Relaxed structures: Cd2SnSiAs4

In Cd2SnSiAs4, every As atom was replaced by Sb or Bi. Each began in the structure of Cd2SnSiAs4, and the atoms and the lattice relaxed within its symmetry.

Cd2SnSiAs4 (I-4), relaxed in vdW-DF-C09 (SIESTA):
{"group": "I-4", "cell": {"a": 6.033, "c": 11.589}, "sites": [["As", "8g", 0.2306, 0.7323, 0.1334], ["Cd", "2a", 0, 0, 0], ["Cd", "2d", 0, 0.5, 0.75], ["Si", "2c", 0, 0.5, 0.25], ["Sn", "2b", 0, 0, 0.5]]}

Cd2SnSiSb4 (I-4), relaxed in PBEsol (our DFT code):
{"group": "I-4", "cell": {"a": 6.4, "c": 12.482}, "sites": [["Cd", "2a", 0, 0, 0], ["Cd", "2d", 0, 0.5, 0.75], ["Sb", "8g", 0.2328, 0.7384, 0.132], ["Si", "2c", 0, 0.5, 0.25], ["Sn", "2b", 0, 0, 0.5]]}

Cd2SnSiSb4 (I-4), relaxed in HSE06 (our DFT code):
{"group": "I-4", "cell": {"a": 6.449, "c": 12.511}, "sites": [["Cd", "2a", 0, 0, 0], ["Cd", "2d", 0, 0.5, 0.75], ["Sb", "8g", 0.2329, 0.7343, 0.1319], ["Si", "2c", 0, 0.5, 0.25], ["Sn", "2b", 0, 0, 0.5]]}

Cd2SnSiBi4 (I-4), relaxed in vdW-DF-C09 (SIESTA):
{"group": "I-4", "cell": {"a": 6.658, "c": 12.951}, "sites": [["Bi", "8g", 0.234, 0.7419, 0.1316], ["Cd", "2a", 0, 0, 0], ["Cd", "2d", 0, 0.5, 0.75], ["Si", "2c", 0, 0.5, 0.25], ["Sn", "2b", 0, 0, 0.5]]}
